Relaxed crystal structures

Ir2SiO7 (R-3m), relaxed in r2SCAN+rVV10:
{"group": "R-3m", "cell": {"a": 6.898, "c": 17.951}, "sites": [["Ir", "3a", 0, 0, 0], ["Ir", "9e", 0.5, 0, 0], ["Si", "6c", 0, 0, 0.1947], ["O", "6c", 0, 0, 0.1082], ["O", "18h", 0.1255, 0.8745, 0.2313], ["O", "18h", 0.153, 0.847, 0.6444]]}

Ir2SiO7 (I41/a), relaxed in r2SCAN+rVV10:
{"group": "I4_1/a", "origin": 1, "cell": {"a": 18.732, "c": 6.126}, "sites": [["Ir", "16f", 0.1289, 0.2331, 0.251], ["Ir", "16f", 0.1303, 0.2351, 0.7531], ["Si", "16f", 0.0505, 0.1077, -0.0005], ["O", "16f", 0.0934, 0.0336, 0.002], ["O", "16f", 0.0711, 0.1504, 0.225], ["O", "16f", 0.0722, 0.1516, 0.7796], ["O", "16f", 0.1974, 0.3127, 0.2537], ["O", "16f", 0.193, 0.3179, 0.751], ["O", "16f", 0.0824, 0.2766, 0.0026], ["O", "16f", 0.0807, 0.2714, 0.5024]]}

Ir2SiO7 (P21), relaxed in r2SCAN+rVV10:
{"group": "P2_1", "cell": {"a": 9.851, "b": 4.686, "c": 5.265, "beta": 98.38}, "sites": [["Ir", "2a", 0.1345, 0.261, 0.1223], ["Ir", "2a", 0.1328, 0.7348, 0.622], ["Si", "2a", 0.4025, 0.9656, 0.9637], ["O", "2a", 0.3054, 0.0614, 0.1737], ["O", "2a", 0.3078, 0.9223, 0.6869], ["O", "2a", 0.1926, 0.5595, 0.3367], ["O", "2a", 0.2012, 0.4342, 0.8388], ["O", "2a", 0.0551, 0.9285, 0.9079], ["O", "2a", 0.0573, 0.0675, 0.4102], ["O", "2a", 0.4743, 0.676, 0.0801]]}

Ir2SiO7 (P2), relaxed in r2SCAN+rVV10:
{"group": "P2", "cell": {"a": 38.456, "b": 4.763, "c": 5.143, "beta": 90.83}, "sites": [["Ir", "2e", 0.0438, 0.7564, 0.0196], ["Ir", "2e", 0.0438, 0.2352, 0.5196], ["Ir", "2e", 0.1114, 0.2564, 0.1853], ["Ir", "2e", 0.1114, 0.7353, 0.6854], ["Ir", "2e", 0.1988, 0.257, 0.2245], ["Ir", "2e", 0.199, 0.7363, 0.7255], ["Ir", "2e", 0.2665, 0.761, 0.3921], ["Ir", "2e", 0.2664, 0.2367, 0.8929], ["Si", "2e", 0.3349, 0.4716, 0.1702], ["Si", "2e", 0.3836, 0.9712, 0.193], ["Si", "2e", 0.4287, 0.9719, 0.7126], ["Si", "2e", 0.4774, 0.4724, 0.7401], ["O", "1a", 0, 0.5672, 0], ["O", "1b", 0, 0.4246, 0.5], ["O", "2e", 0.0282, 0.0685, 0.83], ["O", "2e", 0.0281, 0.9232, 0.3299], ["O", "2e", 0.0626, 0.4159, 0.202], ["O", "2e", 0.0626, 0.5756, 0.7021], ["O", "2e", 0.0926, 0.9161, 0.0028], ["O", "2e", 0.0926, 0.0753, 0.5027], ["O", "2e", 0.127, 0.5686, 0.3748], ["O", "2e", 0.1271, 0.4235, 0.875], ["O", "2e", 0.1552, 0.0667, 0.2056], ["O", "2e", 0.1552, 0.9251, 0.7048], ["O", "2e", 0.1831, 0.5682, 0.0348], ["O", "2e", 0.1834, 0.4244, 0.5354], ["O", "2e", 0.2179, 0.9186, 0.4086], ["O", "2e", 0.218, 0.0749, 0.9082], ["O", "2e", 0.2473, 0.4217, 0.2089], ["O", "2e", 0.2478, 0.577, 0.7106], ["O", "2e", 0.2811, 0.0684, 0.5812], ["O", "2e", 0.283, 0.9276, 0.0814], ["O", "2e", 0.3103, 0.5721, 0.4069], ["O", "2e", 0.311, 0.4154, 0.9126], ["O", "2e", 0.3538, 0.1908, 0.274], ["O", "2e", 0.3649, 0.6886, 0.091], ["O", "2e", 0.4058, 0.0908, 0.9515], ["O", "2e", 0.4065, 0.905, 0.4514], ["O", "2e", 0.4476, 0.6921, 0.8184], ["O", "2e", 0.4586, 0.1921, 0.6358], ["O", "1d", 0.5, 0.5919, 0.5], ["O", "1c", 0.5, 0.406, 0]]}

Ir2SiO7 (C2/c), relaxed in r2SCAN+rVV10:
{"group": "C2/c", "cell": {"a": 16.459, "b": 4.523, "c": 5.138, "beta": 94.2}, "sites": [["Ir", "8f", 0.3973, 0.2608, 0.7177], ["Si", "4c", 0.25, 0.25, 0], ["O", "8f", 0.2846, 0.5545, 0.2249], ["O", "8f", 0.348, 0.0903, 1.0244], ["O", "8f", 0.4369, 0.5764, 0.9154], ["O", "4e", 0.5, 0.0551, 0.75]]}

Ir2SiO7 (C2/c), relaxed in r2SCAN:
{"group": "C2/c", "cell": {"a": 16.502, "b": 4.534, "c": 5.16, "beta": 94.04}, "sites": [["Ir", "8f", 0.3971, 0.2612, 0.7184], ["Si", "4c", 0.25, 0.25, 0], ["O", "8f", 0.2847, 0.5545, 0.2262], ["O", "8f", 0.3477, 0.0892, 0.0236], ["O", "8f", 0.4364, 0.5748, 0.9171], ["O", "4e", 0.5, 0.0569, 0.75]]}

Ir2SiO7 (P21), relaxed in r2SCAN:
{"group": "P2_1", "cell": {"a": 9.933, "b": 4.699, "c": 5.298, "beta": 99.04}, "sites": [["Ir", "2a", 0.1338, 0.261, 0.1259], ["Ir", "2a", 0.132, 0.7336, 0.6261], ["Si", "2a", 0.4015, 0.9811, 0.9658], ["O", "2a", 0.3036, 0.0611, 0.1756], ["O", "2a", 0.3055, 0.9224, 0.693], ["O", "2a", 0.1912, 0.5545, 0.3454], ["O", "2a", 0.2008, 0.4379, 0.8479], ["O", "2a", 0.0545, 0.9307, 0.9065], ["O", "2a", 0.0565, 0.0634, 0.4087], ["O", "2a", 0.4857, 0.7084, 0.0866]]}

Ir2SiO7 (P2), relaxed in r2SCAN+rVV10:
{"group": "P2", "cell": {"a": 36.87, "b": 4.71, "c": 5.258, "beta": 89.4}, "sites": [["Ir", "2e", 0.0456, 0.74, 0.5081], ["Ir", "2e", 0.0456, 0.2601, 0.0081], ["Ir", "2e", 0.1154, 0.7512, 0.158], ["Ir", "2e", 0.1154, 0.2488, 0.6582], ["Ir", "2e", 0.1843, 0.7501, 0.8016], ["Ir", "2e", 0.1842, 0.2507, 0.3009], ["Ir", "2e", 0.2541, 0.7644, 0.4552], ["Ir", "2e", 0.254, 0.2405, 0.9555], ["Si", "2e", 0.3245, 0.4557, 0.2184], ["Si", "2e", 0.3756, 0.9583, 0.2282], ["Si", "2e", 0.4236, 0.9644, 0.7371], ["Si", "2e", 0.476, 0.4713, 0.7495], ["O", "1a", 0, 0.0657, 0], ["O", "1b", 0, 0.9345, 0.5], ["O", "2e", 0.029, 0.4324, 0.3148], ["O", "2e", 0.029, 0.5677, 0.8148], ["O", "2e", 0.0663, 0.0699, 0.7006], ["O", "2e", 0.0663, 0.9301, 0.2006], ["O", "2e", 0.096, 0.5763, 0.4757], ["O", "2e", 0.096, 0.4239, 0.9756], ["O", "2e", 0.1356, 0.9285, 0.8456], ["O", "2e", 0.1356, 0.0709, 0.3458], ["O", "2e", 0.1641, 0.4286, 0.6137], ["O", "2e", 0.164, 0.5723, 0.1139], ["O", "2e", 0.2044, 0.9297, 0.487], ["O", "2e", 0.2042, 0.0723, 0.9858], ["O", "2e", 0.2328, 0.4357, 0.2588], ["O", "2e", 0.2332, 0.5685, 0.7601], ["O", "2e", 0.2706, 0.0581, 0.6551], ["O", "2e", 0.2718, 0.9403, 0.1526], ["O", "2e", 0.2989, 0.5582, 0.454], ["O", "2e", 0.2999, 0.4359, 0.9631], ["O", "2e", 0.3402, 0.1479, 0.2893], ["O", "2e", 0.3601, 0.6457, 0.1716], ["O", "2e", 0.3971, 0.0529, 0.9716], ["O", "2e", 0.4008, 0.9721, 0.4771], ["O", "2e", 0.4386, 0.6474, 0.7748], ["O", "2e", 0.461, 0.1492, 0.7272], ["O", "1d", 0.5, 0.5549, 0.5], ["O", "1c", 0.5, 0.5272, 0], ["O", "2e", 0.4306, 0.4741, 0.2751], ["O", "2e", 0.4492, 0.2684, 0.235]]}

Ir2SiO7 (P1), relaxed in r2SCAN+rVV10:
{"group": "P1", "cell": {"a": 36.185, "b": 4.687, "c": 5.304, "alpha": 89.97, "beta": 88.6, "gamma": 86.43}, "sites": [["Ir", "1a", 0.0353, 0.732, 0.57], ["Ir", "1a", 0.0353, 0.232, 0.07], ["Ir", "1a", 0.9649, 0.266, 0.4323], ["Ir", "1a", 0.9648, 0.7659, 0.9323], ["Ir", "1a", 0.1057, 0.698, 0.2076], ["Ir", "1a", 0.1058, 0.198, 0.7078], ["Ir", "1a", 0.8944, 0.3, 0.7947], ["Ir", "1a", 0.8944, 0.7999, 0.2946], ["Ir", "1a", 0.1763, 0.6636, 0.8468], ["Ir", "1a", 0.1761, 0.165, 0.3471], ["Ir", "1a", 0.8239, 0.3339, 0.1552], ["Ir", "1a", 0.8241, 0.8345, 0.6558], ["Ir", "1a", 0.2477, 0.6439, 0.4976], ["Ir", "1a", 0.2473, 0.1216, 0.9989], ["Ir", "1a", 0.7526, 0.383, 0.5045], ["Ir", "1a", 0.7527, 0.8585, 0.0045], ["Si", "1a", 0.3198, 0.3062, 0.2478], ["Si", "1a", 0.6809, 0.106, 0.749], ["Si", "1a", 0.3745, 0.776, 0.2438], ["Si", "1a", 0.6287, 0.6334, 0.7435], ["Si", "1a", 0.4246, 0.7421, 0.7419], ["Si", "1a", 0.5802, 0.6637, 0.2402], ["Si", "1a", 0.4783, 0.2215, 0.7399], ["Si", "1a", 0.5267, 0.1965, 0.2352], ["O", "1a", 0.0142, 0.4255, 0.38], ["O", "1a", 0.0142, 0.559, 0.88], ["O", "1a", 0.986, 0.9391, 0.6223], ["O", "1a", 0.986, 0.0726, 0.1223], ["O", "1a", 0.0564, 0.0385, 0.7601], ["O", "1a", 0.0564, 0.9051, 0.26], ["O", "1a", 0.9438, 0.593, 0.2424], ["O", "1a", 0.9438, 0.4592, 0.7423], ["O", "1a", 0.0846, 0.3916, 0.0175], ["O", "1a", 0.0846, 0.5249, 0.5176], ["O", "1a", 0.9155, 0.9729, 0.9846], ["O", "1a", 0.9155, 0.1067, 0.4845], ["O", "1a", 0.1268, 0.0042, 0.398], ["O", "1a", 0.1267, 0.8707, 0.8975], ["O", "1a", 0.8735, 0.6269, 0.6049], ["O", "1a", 0.8735, 0.4922, 0.1052], ["O", "1a", 0.1551, 0.3583, 0.6559], ["O", "1a", 0.155, 0.4906, 0.1558], ["O", "1a", 0.8449, 0.0068, 0.3457], ["O", "1a", 0.845, 0.1412, 0.8457], ["O", "1a", 0.1969, 0.9709, 0.0353], ["O", "1a", 0.1971, 0.8382, 0.5358], ["O", "1a", 0.8035, 0.6634, 0.9694], ["O", "1a", 0.8032, 0.5268, 0.4676], ["O", "1a", 0.2254, 0.3322, 0.2983], ["O", "1a", 0.2258, 0.453, 0.7981], ["O", "1a", 0.7746, 0.0469, 0.7033], ["O", "1a", 0.7741, 0.1729, 0.2019], ["O", "1a", 0.2646, 0.9229, 0.7048], ["O", "1a", 0.2664, 0.8194, 0.2012], ["O", "1a", 0.7355, 0.6811, 0.3026], ["O", "1a", 0.7346, 0.5703, 0.8055], ["O", "1a", 0.2937, 0.4098, 0.4874], ["O", "1a", 0.707, 0.1952, 0.5121], ["O", "1a", 0.2925, 0.3156, 1.0058], ["O", "1a", 0.7058, 0.0796, 0.0008], ["O", "1a", 0.3381, 0.9879, 0.2861], ["O", "1a", 0.6652, 0.8021, 0.6832], ["O", "1a", 0.3563, 0.4776, 0.1982], ["O", "1a", 0.644, 0.3096, 0.7947], ["O", "1a", 0.3997, 0.8278, 0.9922], ["O", "1a", 0.6068, 0.737, 0.0016], ["O", "1a", 0.3994, 0.7846, 0.4938], ["O", "1a", 0.6034, 0.6655, 0.4966], ["O", "1a", 0.4398, 0.4137, 0.7564], ["O", "1a", 0.5652, 0.3506, 0.2084], ["O", "1a", 0.4631, 0.9042, 0.7283], ["O", "1a", 0.5417, 0.8642, 0.2522], ["O", "1a", 0.5027, 0.29, 0.4883], ["O", "1a", 0.5021, 0.2701, -0.0107], ["O", "1a", 0.4297, 0.2862, 0.2581], ["O", "1a", 0.4486, 0.0653, 0.2432], ["O", "1a", 0.5719, 0.1749, 0.7085], ["O", "1a", 0.5532, 0.9744, 0.7455], ["O", "1a", 0.3461, 0.1115, 0.7663], ["O", "1a", 0.3636, 0.311, 0.7061]]}

Ir2SiO7 (P2221), relaxed in r2SCAN+rVV10:
{"group": "P222_1", "cell": {"a": 4.626, "b": 22.032, "c": 4.395}, "sites": [["Ir", "2c", 0, 0.0589, 0.25], ["Ir", "2c", 0, 0.2011, 0.25], ["Ir", "2d", 0.5, 0.7323, 0.25], ["Ir", "2d", 0.5, 0.8745, 0.25], ["Si", "2c", 0, 0.4563, 0.25], ["Si", "2d", 0.5, 0.3729, 0.25], ["O", "2a", 0.8184, 0, 0], ["O", "2b", 0.1478, 0.5, 0], ["O", "4e", 0.1675, 0.1301, 0.4705], ["O", "4e", 0.1904, 0.2617, 0.487], ["O", "4e", 0.2502, 0.4146, 0.4001], ["O", "4e", 0.3157, 0.0634, 0.9807], ["O", "4e", 0.3334, 0.1964, 0.9715], ["O", "4e", 0.3344, 0.3303, 1.0009]]}

Ir2SiO7 (P2221), relaxed in r2SCAN+rVV10:
{"group": "P222_1", "cell": {"a": 4.623, "b": 43.969, "c": 4.407}, "sites": [["Ir", "2c", 0, 0.0296, 0.25], ["Ir", "2d", 0.5, 0.9372, 0.25], ["Ir", "2c", 0, 0.1009, 0.25], ["Ir", "2d", 0.5, 0.8659, 0.25], ["Ir", "2d", 0.5, 0.1932, 0.25], ["Ir", "2c", 0, 0.7734, 0.25], ["Ir", "2d", 0.5, 0.2644, 0.25], ["Ir", "2c", 0, 0.7022, 0.25], ["Si", "2c", 0, 0.3504, 0.25], ["Si", "2d", 0.5, 0.3922, 0.25], ["Si", "2d", 0.5, 0.564, 0.25], ["Si", "2c", 0, 0.5219, 0.25], ["O", "2a", 0.8183, 0, 0], ["O", "2b", 0.8532, 0.5, 0], ["O", "4e", 0.3152, 0.0318, 0.9802], ["O", "4e", 0.1689, 0.0652, 0.4696], ["O", "4e", 0.3311, 0.0984, 0.9696], ["O", "4e", 0.1848, 0.1319, 0.4802], ["O", "4e", 0.3182, 0.1637, 0.0001], ["O", "4e", 0.815, 0.1956, 0.9808], ["O", "4e", 0.6679, 0.2289, 0.4705], ["O", "4e", 0.833, 0.2621, 0.9714], ["O", "4e", 0.6905, 0.2947, 0.4871], ["O", "4e", 0.8345, 0.3291, 0.0011], ["O", "4e", 0.7502, 0.3713, 0.3996], ["O", "4e", 0.6471, 0.4141, 0.0001], ["O", "4e", 0.75, 0.4571, 0.6022]]}
